Relaxed surfaces of Sr6Ru5O18 (P3)

Miller indices refer to the conventional cell with roughly a = 5.6 Å, c = 13.7 Å. A slab's termination, or an adsorbate's site, needn't be the most stable one. Unless it was free, the lattice is the bulk crystal's, which may come from another functional.

A (0001) slab (18 O, 5 Ru and 6 Sr atoms, net moment 2 μB), relaxed in r2SCAN with the first 10 atoms held:
29
Lattice="5.62 0 0 -2.81 4.8671 0 0 0 27.3661" pbc="T T F"
Ru 0 3.245 11.459
Sr 0 0 12.645
O -1.214 2.269 12.778
O 1.452 2.682 12.778
O -0.239 4.784 12.778
Ru 0 3.245 13.987
Sr 2.81 1.622 14.862
O 0.261 1.586 15.015
O -1.567 3.848 15.015
O 1.306 4.3 15.015
Sr 0 3.245 8.139
O 1.512 0.499 8.241
O 4.432 1.06 8.241
O 2.486 3.308 8.241
Ru 0 0 9.136
Sr 2.81 1.622 10.15
O 0.3 1.633 10.454
O -1.546 3.791 10.454
O 1.246 4.311 10.454
Ru 0 0 16.167
O 1.511 0.529 17.217
O 4.407 1.044 17.217
O 2.513 3.294 17.217
Sr 0 3.245 17.512
Ru 2.81 1.622 18.509
O 3.115 0.066 19.409
O 1.31 2.137 19.409
O 4.005 2.664 19.409
Sr 0 0 19.487
